Relaxed structures from a DFT study of an adatom of H on free-standing monolayer InSe

They can include metastable forms and reference structures, such as a clean host or a free molecule. Learned potentials proposed many of the starting structures, and made any amorphous part.

A slab (HIn72Se72, charge +2, net moment 1 μB), relaxed in r2SCAN+rVV10:
145
Lattice="24.0428 0 0 -12.0214 20.8217 0 0 0 21" pbc="T T F"
Se 0.009 2.343 7.317
Se 20.03 2.343 7.314
Se 18.03 5.789 7.348
Se 6.01 12.721 7.348
Se 14.028 12.72 7.349
Se 7.994 16.174 7.312
Se 12.045 16.174 7.314
Se -9.987 19.658 7.318
Se 2 19.666 7.347
Se 5.983 19.658 7.31
Se 4.005 2.312 7.366
Se 8.011 2.308 7.375
Se 12.028 2.308 7.376
Se 16.033 2.313 7.365
Se -2.002 5.785 7.363
Se 2.009 5.787 7.35
Se 6.004 5.783 7.377
Se 10.021 5.785 7.416
Se 14.036 5.785 7.374
Se -4.013 9.248 7.379
Se 0.009 9.248 7.379
Se 4.01 9.254 7.354
Se 8.012 9.262 7.379
Se 12.029 9.263 7.375
Se 16.028 9.254 7.351
Se -6.019 12.722 7.383
Se -2 12.725 7.417
Se 2.014 12.722 7.373
Se 10.02 12.729 7.366
Se -8.013 16.195 7.365
Se -4.008 16.205 7.384
Se 0.004 16.204 7.374
Se 4.006 16.194 7.356
Se -6.004 19.669 7.35
Se -2.002 19.668 7.353
Se 10.019 19.665 7.41
In 0.054 0.031 8.548
In 19.982 0.031 8.546
In 10.018 17.288 8.545
In 10.019 3.45 8.639
In 2.008 3.485 8.63
In 6.007 3.467 8.64
In 14.032 3.47 8.638
In 18.032 3.485 8.626
In 22.039 3.466 8.609
In 0.009 6.927 8.638
In 3.998 6.95 8.64
In 20.03 6.927 8.638
In 7.998 6.951 8.64
In 12.044 6.953 8.64
In 16.041 6.95 8.64
In -2.001 10.389 8.638
In 2.018 10.407 8.641
In 5.999 10.419 8.639
In 10.022 10.417 8.639
In 14.04 10.416 8.641
In 18.019 10.401 8.643
In -4.023 13.892 8.639
In 0.025 13.894 8.638
In 4.021 13.884 8.636
In 8.004 13.873 8.626
In 12.034 13.873 8.628
In 16.013 13.883 8.639
In -6.019 17.367 8.639
In -1.997 17.368 8.641
In 2.014 17.363 8.635
In 6.013 17.354 8.603
In 14.02 17.355 8.61
In -7.999 20.819 8.631
In -4.002 20.811 8.641
In 0.001 20.809 8.639
In 3.996 20.817 8.625
In 19.775 0.149 11.317
In 0.267 0.155 11.319
In 10.017 17.054 11.316
In 4.054 0 11.423
In 15.986 -0.001 11.417
In 10.019 3.45 11.43
In -2.002 3.466 11.395
In 2.028 3.51 11.422
In 6.011 3.469 11.427
In 14.029 3.472 11.426
In 18.013 3.509 11.418
In 0.006 6.927 11.424
In 20.032 6.927 11.424
In 4.002 6.954 11.426
In 7.998 6.95 11.431
In 12.043 6.952 11.431
In 16.038 6.954 11.426
In -2.001 10.389 11.43
In 2.017 10.407 11.429
In 5.998 10.414 11.425
In 10.022 10.413 11.427
In 14.042 10.411 11.426
In 18.019 10.401 11.43
In 7.993 13.845 11.418
In 12.046 13.845 11.42
In -4.022 13.891 11.431
In 0.024 13.893 11.429
In 4.02 13.885 11.422
In 16.015 13.884 11.425
In -6.02 17.365 11.425
In -1.997 17.367 11.429
In 2.014 17.36 11.421
In 6.011 17.353 11.389
In 14.021 17.354 11.397
In -3.997 20.811 11.426
In -0.003 20.809 11.424
Se 10.021 19.668 12.218
Se 0.01 2.339 12.712
Se 4.004 2.311 12.698
Se 8.011 2.307 12.695
Se 12.029 2.306 12.691
Se 16.036 2.311 12.692
Se 20.029 2.335 12.708
Se -2.002 5.763 12.687
Se 2.01 5.794 12.719
Se 6.003 5.783 12.693
Se 10.021 5.785 12.655
Se 14.037 5.784 12.695
Se 18.03 5.792 12.719
Se -4.011 9.244 12.69
Se 0.008 9.245 12.69
Se 4.011 9.255 12.716
Se 8.012 9.264 12.69
Se 12.028 9.263 12.695
Se 16.028 9.253 12.721
Se -6.02 12.724 12.688
Se -1.999 12.725 12.654
Se 2.017 12.726 12.694
Se 6.006 12.72 12.717
Se 10.019 12.732 12.693
Se 14.031 12.718 12.72
Se -8.031 16.206 12.688
Se -4.01 16.205 12.686
Se 0.009 16.204 12.692
Se 4.026 16.205 12.688
Se 7.998 16.18 12.706
Se 12.036 16.179 12.71
Se -9.992 19.661 12.712
Se -5.997 19.666 12.72
Se -2 19.668 12.717
Se 1.997 19.663 12.716
Se 5.988 19.659 12.708
H 10.008 19.667 13.69

A slab (HIn72Se72, charge +1), relaxed in r2SCAN+rVV10:
145
Lattice="24.0428 0 0 -12.0214 20.8217 0 0 0 21" pbc="T T F"
Se 0.01 2.348 7.325
Se 20.029 2.349 7.323
Se 7.99 16.171 7.323
Se 12.048 16.171 7.323
Se -9.983 19.656 7.325
Se 5.978 19.656 7.322
Se 4.012 2.316 7.373
Se 8.018 2.315 7.366
Se 12.02 2.315 7.365
Se 16.026 2.317 7.371
Se -2.002 5.794 7.367
Se 2.009 5.794 7.364
Se 6.014 5.786 7.366
Se 10.019 5.784 7.367
Se 14.025 5.786 7.366
Se 18.029 5.795 7.363
Se -4.006 9.259 7.366
Se 0.001 9.258 7.366
Se 4.007 9.255 7.365
Se 8.015 9.252 7.365
Se 12.023 9.252 7.366
Se 16.032 9.256 7.366
Se -6.006 12.723 7.366
Se -2.002 12.725 7.366
Se 2.001 12.723 7.365
Se 6.005 12.716 7.362
Se 10.019 12.72 7.372
Se 14.033 12.716 7.363
Se -8.005 16.191 7.368
Se -4.003 16.193 7.366
Se -0.002 16.193 7.365
Se 4 16.19 7.366
Se -5.999 19.664 7.364
Se -2.003 19.663 7.365
Se 1.994 19.664 7.362
Se 10.019 19.665 7.415
In 0.056 0.033 8.549
In 19.979 0.033 8.547
In 10.019 17.285 8.548
In 4.029 0 8.634
In 8.024 0.004 8.643
In 12.014 0.004 8.642
In 16.009 0 8.632
In -2.003 3.478 8.614
In 2.015 3.489 8.634
In 6.023 3.477 8.644
In 10.019 3.474 8.644
In 14.015 3.477 8.643
In 18.023 3.489 8.632
In 4.016 6.947 8.643
In 8.018 6.94 8.644
In 12.02 6.94 8.644
In 16.022 6.947 8.643
In -4.011 6.951 8.641
In 0.006 6.951 8.641
In -6.009 10.412 8.645
In -2.002 10.415 8.644
In 2.004 10.412 8.644
In 6.011 10.402 8.642
In 10.019 10.398 8.643
In 14.027 10.402 8.643
In -8.007 13.872 8.641
In -4.003 13.88 8.644
In -0.001 13.88 8.643
In 4.002 13.872 8.64
In 8.005 13.864 8.632
In 12.033 13.864 8.633
In -10.011 17.348 8.615
In 6.005 17.348 8.613
In -5.998 17.351 8.641
In -2.002 17.351 8.644
In 1.993 17.351 8.64
In 0.268 0.155 11.319
In 19.772 0.154 11.317
In 10.02 17.046 11.317
In 4.059 0.004 11.425
In 8.029 0.005 11.429
In 12.01 0.005 11.428
In 15.98 0.004 11.423
In -2.002 3.48 11.401
In 2.033 3.513 11.425
In 6.027 3.48 11.429
In 10.019 3.474 11.431
In 14.011 3.48 11.428
In 18.006 3.513 11.424
In 8.019 6.94 11.431
In 12.02 6.94 11.431
In -4.009 6.952 11.426
In 0.005 6.952 11.426
In 4.019 6.951 11.429
In 16.02 6.95 11.428
In -6.008 10.412 11.431
In -2.002 10.415 11.429
In 2.004 10.412 11.43
In 6.01 10.398 11.428
In 10.019 10.394 11.428
In 14.029 10.398 11.428
In 7.993 13.836 11.423
In 12.045 13.837 11.424
In -8.005 13.873 11.426
In -4.003 13.88 11.429
In -0.002 13.88 11.429
In 4.001 13.873 11.424
In -10.009 17.347 11.401
In -5.998 17.35 11.426
In 1.994 17.35 11.424
In 6.004 17.347 11.399
In -2.002 17.351 11.43
Se 10.019 19.665 12.207
Se 0.009 2.34 12.71
Se 4.012 2.316 12.697
Se 8.018 2.314 12.709
Se 12.021 2.314 12.709
Se 16.027 2.316 12.695
Se 20.029 2.339 12.709
Se -2.002 5.775 12.69
Se 2.009 5.801 12.711
Se 6.013 5.787 12.709
Se 10.019 5.785 12.709
Se 14.025 5.786 12.709
Se 18.029 5.8 12.711
Se -4.004 9.256 12.708
Se 0 9.256 12.708
Se 4.006 9.256 12.71
Se 8.015 9.253 12.709
Se 12.024 9.253 12.709
Se 16.032 9.256 12.711
Se -6.007 12.726 12.708
Se -2.002 12.725 12.708
Se 2.003 12.726 12.707
Se 6 12.714 12.71
Se 10.019 12.722 12.695
Se 14.038 12.713 12.711
Se -8.021 16.2 12.69
Se -4.005 16.193 12.708
Se 0.002 16.193 12.707
Se 4.017 16.2 12.689
Se 7.997 16.176 12.707
Se 12.041 16.176 12.709
Se -9.99 19.659 12.71
Se -5.993 19.661 12.712
Se -2.002 19.663 12.711
Se 1.989 19.661 12.71
Se 5.986 19.659 12.708
H 10.014 19.663 13.678

A slab (HIn72Se72, net moment 1 μB), relaxed in r2SCAN+rVV10:
145
Lattice="24.0428 0 0 -12.0214 20.8217 0 0 0 21" pbc="T T F"
Se 20.038 2.396 7.123
Se 5.94 19.62 7.122
Se 8.001 2.313 7.247
Se 12.008 2.315 7.222
Se 16.022 2.316 7.208
Se -1.997 5.792 7.245
Se 10.008 5.788 7.239
Se 14.016 5.792 7.222
Se 18.022 5.811 7.217
Se -4.008 9.263 7.238
Se 12.014 9.263 7.246
Se 16.021 9.27 7.235
Se -2.006 12.725 7.246
Se -0.009 16.189 7.238
Se 4.002 16.183 7.244
Se -2.022 19.662 7.235
Se 1.975 19.658 7.217
Se -0.004 2.284 7.312
Se 3.997 2.314 7.263
Se 2 5.773 7.264
Se 6.004 5.783 7.255
Se 0.002 9.253 7.252
Se 4.006 9.253 7.26
Se 8.01 9.258 7.255
Se -6.018 12.732 7.251
Se 2.005 12.721 7.252
Se 6.017 12.731 7.264
Se 10.011 12.731 7.262
Se 14.016 12.74 7.257
Se -8.028 16.201 7.268
Se -4.018 16.196 7.252
Se 8.037 16.21 7.312
Se 11.993 16.223 7.329
Se -10.057 19.673 7.329
Se -6.03 19.663 7.257
Se 9.977 19.687 7.276
In 19.899 0.077 8.4
In 4.003 0.008 8.545
In 8.005 -0.001 8.52
In 12.008 0.002 8.501
In 6.005 3.471 8.532
In 10.014 3.471 8.51
In 14.02 3.472 8.487
In 18.037 3.48 8.466
In 22.008 3.474 8.513
In -0.002 6.943 8.532
In 4.003 6.938 8.534
In 8.011 6.941 8.525
In 12.017 6.941 8.51
In 16.019 6.95 8.501
In 20.029 6.945 8.506
In -2.005 10.411 8.521
In 2.001 10.411 8.531
In 6.009 10.413 8.534
In 10.014 10.413 8.531
In 14.02 10.418 8.519
In 18.029 10.412 8.516
In -4.008 13.881 8.524
In -0.002 13.88 8.521
In 4.004 13.88 8.531
In 12.011 13.879 8.545
In 16.025 13.883 8.535
In -6.016 17.352 8.536
In -2.007 17.352 8.516
In 1.995 17.353 8.506
In 5.991 17.374 8.512
In 4.001 20.81 8.466
In 2.003 3.468 8.554
In 8.015 13.88 8.553
In -10.014 17.348 8.573
In 9.999 17.417 8.599
In 11.954 20.803 8.599
In 20.039 0.002 11.197
In 4.057 0.01 11.326
In 8.032 -0.001 11.304
In 12.027 0.001 11.285
In 2.009 3.467 11.337
In 6.014 3.473 11.317
In 10.021 3.471 11.295
In 14.023 3.47 11.271
In 18.041 3.462 11.254
In 22.01 3.455 11.3
In -0.003 6.936 11.315
In 4.005 6.939 11.32
In 8.014 6.94 11.309
In 12.021 6.936 11.294
In 16.029 6.934 11.285
In 20.032 6.935 11.292
In -6.007 10.401 11.301
In -2.002 10.406 11.306
In 2.002 10.411 11.316
In 6.01 10.412 11.319
In 10.016 10.405 11.316
In 14.033 10.395 11.303
In 12.037 13.832 11.325
In -8.004 13.869 11.321
In -3.999 13.876 11.308
In 0.004 13.881 11.306
In 4.01 13.885 11.315
In 8.019 13.875 11.336
In -5.996 17.347 11.321
In -1.994 17.351 11.301
In 2.006 17.356 11.291
In 6.01 17.383 11.299
In 4.021 20.816 11.254
In -9.985 17.331 11.353
In 10.051 17.331 11.393
In -11.99 20.8 11.393
Se 16.033 2.31 12.523
Se -0.017 2.32 12.6
Se 4.018 2.317 12.61
Se 8.023 2.313 12.579
Se 12.028 2.315 12.561
Se 20.011 2.296 12.556
Se -2.012 5.774 12.572
Se 2.001 5.785 12.601
Se 6.013 5.786 12.591
Se 10.021 5.781 12.576
Se 14.026 5.776 12.56
Se 18.027 5.773 12.552
Se -4.005 9.245 12.576
Se 8.013 9.249 12.591
Se 12.025 9.245 12.578
Se 16.035 9.24 12.575
Se -0.002 9.251 12.588
Se 4.006 9.254 12.592
Se -5.998 12.711 12.585
Se -1.997 12.72 12.582
Se 2.005 12.726 12.588
Se 6.007 12.724 12.6
Se 10.02 12.711 12.61
Se 14.045 12.696 12.599
Se 12.063 16.133 12.617
Se -7.982 16.175 12.616
Se -3.99 16.189 12.585
Se 0.009 16.196 12.576
Se 4.012 16.207 12.572
Se 7.999 16.202 12.599
Se -9.945 19.658 12.617
Se -5.977 19.66 12.6
Se -1.988 19.665 12.576
Se 2.012 19.673 12.552
Se 6.019 19.694 12.554
Se 10.27 19.516 12.95
H 11.299 18.923 13.878

A slab (HIn72Se72, net moment 1 μB), relaxed in r2SCAN+rVV10:
145
Lattice="24.0428 0 0 -12.0214 20.8217 0 0 0 21" pbc="T T F"
Se 0 2.4 7.133
Se -9.944 19.621 7.133
Se 4.014 2.317 7.226
Se 8.026 2.316 7.24
Se 2.015 5.812 7.233
Se 6.019 5.793 7.24
Se -5.981 19.66 7.233
Se 12.032 2.315 7.26
Se 16.037 2.315 7.269
Se 20.04 2.288 7.315
Se -2.009 5.794 7.256
Se 10.026 5.788 7.254
Se 14.03 5.785 7.267
Se 18.035 5.776 7.273
Se -4.009 9.255 7.263
Se 0.001 9.265 7.253
Se 4.015 9.27 7.25
Se 8.021 9.263 7.26
Se 12.025 9.258 7.267
Se 16.029 9.254 7.27
Se -6.01 12.722 7.263
Se -2.001 12.726 7.261
Se 2.01 12.732 7.265
Se 6.019 12.74 7.267
Se 10.024 12.731 7.269
Se 14.019 12.731 7.273
Se -8.008 16.185 7.256
Se -3.997 16.19 7.253
Se 0.01 16.196 7.265
Se 4.019 16.201 7.275
Se 8.042 16.224 7.33
Se 12.002 16.21 7.315
Se -1.986 19.663 7.25
Se 2.022 19.664 7.267
Se 6.05 19.675 7.33
Se 10.064 19.692 7.28
In 0.141 0.081 8.409
In 8.028 0.003 8.518
In 12.031 0 8.532
In -1.974 3.475 8.521
In 1.998 3.482 8.482
In 6.015 3.473 8.506
In 10.021 3.473 8.526
In 14.03 3.471 8.542
In -4.006 6.944 8.541
In 0.006 6.946 8.52
In 8.018 6.943 8.526
In 12.024 6.942 8.538
In 16.032 6.94 8.545
In 4.016 6.952 8.518
In -6.008 10.412 8.543
In -2.003 10.412 8.535
In 2.007 10.413 8.531
In 6.016 10.42 8.532
In 10.022 10.415 8.541
In 14.026 10.415 8.544
In -8.011 13.881 8.541
In -4.005 13.881 8.535
In 0.001 13.882 8.539
In 4.012 13.885 8.546
In -9.998 17.375 8.522
In -6.003 17.354 8.52
In -2 17.353 8.531
In 2.009 17.353 8.546
In -8.007 20.811 8.482
In 16.034 0.009 8.551
In 18.032 3.469 8.558
In 8.025 13.881 8.551
In 12.02 13.882 8.56
In 6.008 17.35 8.575
In 10.038 17.419 8.597
In 8.083 20.805 8.598
In 24.04 -0.001 11.206
In 8.01 0.002 11.303
In 12.004 0 11.317
In 15.981 0.009 11.332
In -1.974 3.456 11.308
In 1.992 3.462 11.27
In 6.012 3.471 11.29
In 10.014 3.472 11.311
In 14.022 3.474 11.327
In 18.025 3.469 11.341
In -4.005 6.937 11.325
In 0.004 6.936 11.306
In 4.007 6.936 11.303
In 8.013 6.936 11.311
In 12.021 6.94 11.322
In 16.031 6.94 11.33
In -6.009 10.412 11.327
In -2.005 10.407 11.32
In 2 10.403 11.317
In 6.002 10.396 11.317
In 10.02 10.406 11.327
In 14.026 10.413 11.329
In 7.999 13.836 11.332
In -8.016 13.885 11.325
In -4.011 13.881 11.32
In -0.007 13.877 11.323
In 3.996 13.871 11.332
In 12.018 13.875 11.343
In 1.989 17.347 11.332
In -10.016 17.383 11.309
In -6.013 17.357 11.306
In -2.013 17.352 11.316
In -8.028 20.816 11.27
In 5.978 17.333 11.355
In 9.99 17.334 11.39
In 7.983 20.805 11.392
Se 4.001 2.31 12.54
Se 0.02 2.293 12.567
Se 8.008 2.315 12.578
Se 12.014 2.314 12.592
Se 16.019 2.317 12.617
Se 20.05 2.321 12.605
Se -1.996 5.773 12.583
Se 2.007 5.773 12.568
Se 6.009 5.777 12.578
Se 10.015 5.782 12.591
Se 14.023 5.786 12.603
Se 18.034 5.785 12.609
Se -0.002 9.246 12.59
Se 4.001 9.242 12.591
Se 8.011 9.247 12.592
Se -4.006 9.251 12.6
Se 12.023 9.251 12.602
Se 16.03 9.255 12.603
Se -6.013 12.727 12.6
Se -2.01 12.721 12.597
Se 1.992 12.713 12.599
Se 5.992 12.7 12.609
Se 10.016 12.714 12.617
Se 14.028 12.725 12.609
Se 7.975 16.14 12.618
Se -8.019 16.206 12.583
Se -4.016 16.197 12.59
Se -0.016 16.19 12.599
Se 3.978 16.178 12.625
Se 12.036 16.203 12.605
Se -10.027 19.693 12.566
Se -6.019 19.673 12.568
Se -2.017 19.666 12.591
Se 1.973 19.661 12.609
Se 5.943 19.659 12.62
Se 9.768 19.52 12.947
H 8.737 18.915 13.867

A slab (HIn72Se72, net moment 1 μB), relaxed in r2SCAN+rVV10:
145
Lattice="24.0428 0 0 -12.0214 20.8217 0 0 0 21" pbc="T T F"
Se 9.939 19.619 7.277
Se 0.008 2.316 7.431
Se 12.012 2.316 7.434
Se 16.022 2.319 7.417
Se 20.038 2.345 7.39
Se 10.013 5.781 7.442
Se 14.024 5.787 7.428
Se 18.033 5.794 7.422
Se 0 9.245 7.449
Se 4.001 9.238 7.448
Se 8.012 9.245 7.434
Se -4.004 9.256 7.432
Se 12.024 9.251 7.428
Se 16.032 9.256 7.43
Se -6.007 12.725 7.432
Se -2.007 12.722 7.437
Se 1.993 12.713 7.43
Se 5.998 12.703 7.417
Se 10.019 12.716 7.418
Se 14.034 12.72 7.422
Se -4.015 16.199 7.449
Se -0.015 16.191 7.43
Se 3.981 16.18 7.405
Se 7.977 16.153 7.354
Se 12.05 16.181 7.39
Se -10.011 19.67 7.431
Se -2.02 19.668 7.448
Se 1.979 19.664 7.417
Se 5.957 19.653 7.354
Se 3.992 2.304 7.525
Se 8.002 2.313 7.464
Se -1.996 5.787 7.453
Se 2.003 5.766 7.462
Se 6.005 5.774 7.464
Se -8.007 16.2 7.453
Se -6.027 19.673 7.462
In 5.998 17.344 8.638
In 9.997 17.327 8.569
In 7.982 20.816 8.569
In 11.921 20.763 8.64
In 12.008 0.003 8.709
In 16.009 -0.002 8.675
In -1.988 3.459 8.703
In 10.012 3.469 8.722
In 14.019 3.474 8.7
In 18.031 3.477 8.684
In -4.006 6.944 8.708
In 0.014 6.933 8.733
In 3.995 6.926 8.735
In 8.011 6.936 8.722
In 12.02 6.94 8.708
In 16.029 6.943 8.702
In -6.007 10.413 8.707
In -2.003 10.409 8.714
In 2.002 10.404 8.718
In 6.006 10.397 8.709
In 10.018 10.404 8.7
In 14.027 10.41 8.702
In -8.01 13.88 8.708
In -4.008 13.882 8.714
In -0.004 13.878 8.708
In 4 13.87 8.692
In 8.003 13.865 8.676
In 12.027 13.877 8.685
In -10.02 17.37 8.704
In -6.01 17.367 8.733
In -2.01 17.353 8.718
In 1.99 17.35 8.691
In -4.025 20.818 8.735
In 1.977 3.45 8.791
In 6.009 3.469 8.759
In -8.045 20.809 8.791
In 0.792 0.457 11.217
In 19.939 0.058 11.346
In 10.02 17.238 11.346
In 6.01 17.351 11.424
In 8.036 0 11.521
In 12.032 0.004 11.492
In 16.021 0.005 11.462
In -1.97 3.461 11.49
In 6.033 3.483 11.541
In 10.027 3.473 11.506
In 14.027 3.475 11.485
In 18.032 3.485 11.47
In -4.001 6.948 11.491
In 0.015 6.945 11.521
In 8.022 6.947 11.507
In 12.026 6.943 11.493
In 16.033 6.944 11.487
In 4.018 6.96 11.521
In -6.004 10.414 11.492
In -2.001 10.414 11.498
In 2.007 10.415 11.503
In 6.02 10.418 11.493
In 10.023 10.41 11.485
In 14.03 10.413 11.487
In -8.005 13.883 11.491
In -4.003 13.881 11.498
In 0.003 13.883 11.492
In 4.009 13.881 11.476
In 8.015 13.872 11.463
In 12.034 13.874 11.47
In -10.009 17.385 11.491
In -5.999 17.362 11.521
In -1.998 17.352 11.503
In 2.004 17.353 11.476
In 2.025 3.524 11.58
In -7.957 20.813 11.58
Se 10.108 19.717 12.42
Se 16.039 2.311 12.746
Se 20.034 2.291 12.726
Se 10.021 12.734 12.746
Se 4.027 16.206 12.734
Se 8.023 16.214 12.711
Se 12.001 16.204 12.726
Se 6.031 19.663 12.712
Se 4.04 2.332 12.829
Se 8.042 2.314 12.8
Se 12.038 2.315 12.773
Se -2.009 5.782 12.765
Se 6.025 5.807 12.8
Se 10.03 5.79 12.778
Se 14.032 5.785 12.765
Se 18.035 5.783 12.762
Se 2.024 5.853 12.843
Se -4.006 9.257 12.773
Se 0 9.269 12.782
Se 4.021 9.282 12.783
Se 8.024 9.267 12.773
Se 12.026 9.26 12.765
Se 16.032 9.256 12.764
Se -6.007 12.724 12.773
Se -1.997 12.728 12.773
Se 2.013 12.737 12.768
Se 6.019 12.74 12.758
Se 14.026 12.728 12.762
Se -8.018 16.191 12.765
Se -3.994 16.188 12.782
Se 0.016 16.196 12.768
Se -5.941 19.648 12.843
Se -1.972 19.663 12.783
Se 2.022 19.664 12.757
Se -0.01 2.38 12.867
Se -9.965 19.623 12.867
H 9.509 19.371 13.723

A slab (HIn72Se72, net moment 1 μB), relaxed in r2SCAN+rVV10:
145
Lattice="24.0428 0 0 -12.0214 20.8217 0 0 0 21" pbc="T T F"
Se 0.01 2.354 7.328
Se 20.028 2.354 7.327
Se 7.985 16.167 7.326
Se 12.053 16.167 7.326
Se -9.978 19.654 7.328
Se 5.973 19.653 7.326
Se 4.013 2.317 7.382
Se 8.018 2.315 7.376
Se 12.02 2.315 7.375
Se 16.025 2.317 7.381
Se -2.002 5.798 7.376
Se 2.01 5.797 7.372
Se 6.014 5.786 7.376
Se 10.019 5.785 7.377
Se 14.024 5.787 7.375
Se 18.029 5.798 7.371
Se -4.005 9.26 7.375
Se 0.001 9.26 7.375
Se 4.006 9.256 7.375
Se 8.015 9.252 7.375
Se 12.024 9.252 7.375
Se 16.032 9.256 7.375
Se -6.004 12.723 7.375
Se -2.002 12.725 7.376
Se 2 12.722 7.374
Se 6.003 12.714 7.37
Se 10.019 12.719 7.381
Se 14.035 12.714 7.371
Se -8.002 16.189 7.376
Se -4.001 16.192 7.375
Se -0.004 16.192 7.374
Se 3.997 16.188 7.374
Se -5.996 19.663 7.372
Se -2.002 19.663 7.375
Se 1.991 19.663 7.37
Se 10.019 19.665 7.419
In 0.059 0.034 8.55
In 19.978 0.035 8.548
In 10.019 17.283 8.548
In 4.029 -0.001 8.641
In 16.009 -0.001 8.639
In -2.002 3.479 8.621
In 2.014 3.49 8.641
In 18.025 3.49 8.64
In -4.011 6.952 8.65
In -8.006 13.872 8.65
In 4.002 13.872 8.648
In 8.003 13.865 8.639
In 12.035 13.865 8.64
In -10.01 17.348 8.621
In 6.005 17.348 8.619
In -5.997 17.351 8.65
In 1.993 17.351 8.649
In 8.024 0.004 8.652
In 12.014 0.004 8.652
In 6.023 3.477 8.653
In 10.019 3.474 8.654
In 14.015 3.477 8.652
In 4.016 6.947 8.652
In 8.018 6.94 8.654
In 12.021 6.94 8.654
In 16.023 6.947 8.652
In 0.006 6.952 8.65
In -6.009 10.412 8.654
In -2.002 10.415 8.653
In 2.004 10.412 8.654
In 6.01 10.402 8.651
In 10.019 10.399 8.652
In 14.028 10.403 8.652
In -4.003 13.88 8.653
In -0.002 13.88 8.653
In -2.002 17.351 8.654
In 0.27 0.156 11.324
In 19.77 0.155 11.323
In 10.019 17.044 11.323
In 4.058 0.003 11.435
In 8.029 0.005 11.44
In 12.01 0.005 11.439
In 15.98 0.003 11.433
In -2.002 3.48 11.41
In 2.032 3.513 11.435
In 6.027 3.479 11.44
In 10.019 3.474 11.442
In 14.012 3.479 11.439
In 18.007 3.513 11.434
In 8.018 6.94 11.442
In 12.02 6.94 11.442
In -4.009 6.952 11.437
In 0.005 6.952 11.437
In 4.019 6.951 11.44
In 16.02 6.95 11.44
In -6.008 10.412 11.442
In -2.002 10.415 11.44
In 2.003 10.412 11.442
In 6.009 10.398 11.439
In 10.019 10.395 11.439
In 14.029 10.398 11.439
In 7.993 13.838 11.432
In 12.046 13.838 11.433
In -8.005 13.873 11.436
In -4.003 13.88 11.44
In -0.002 13.88 11.44
In 4 13.873 11.435
In -10.008 17.347 11.41
In -5.998 17.349 11.437
In 1.994 17.349 11.435
In 6.003 17.347 11.408
In -2.002 17.35 11.442
Se 10.019 19.666 12.203
Se 0.009 2.343 12.72
Se 4.012 2.316 12.706
Se 8.018 2.314 12.72
Se 12.02 2.314 12.72
Se 16.027 2.316 12.705
Se 20.03 2.342 12.719
Se -2.002 5.777 12.7
Se 2.01 5.802 12.722
Se 6.014 5.787 12.72
Se 10.019 5.785 12.72
Se 14.025 5.786 12.72
Se 18.029 5.801 12.721
Se -4.004 9.257 12.719
Se -0.001 9.257 12.719
Se 4.006 9.257 12.721
Se 8.014 9.253 12.72
Se 12.024 9.253 12.72
Se 16.032 9.256 12.722
Se -6.006 12.726 12.719
Se -2.002 12.725 12.719
Se 2.002 12.726 12.718
Se 5.999 12.713 12.721
Se 10.019 12.721 12.704
Se 14.039 12.713 12.721
Se -8.019 16.199 12.7
Se -4.005 16.192 12.719
Se 0.001 16.192 12.718
Se 4.015 16.199 12.699
Se 7.995 16.175 12.717
Se 12.043 16.175 12.719
Se -9.988 19.658 12.719
Se -5.992 19.661 12.722
Se -2.002 19.662 12.722
Se 1.988 19.661 12.721
Se 5.984 19.658 12.718
H 10.015 19.663 13.674
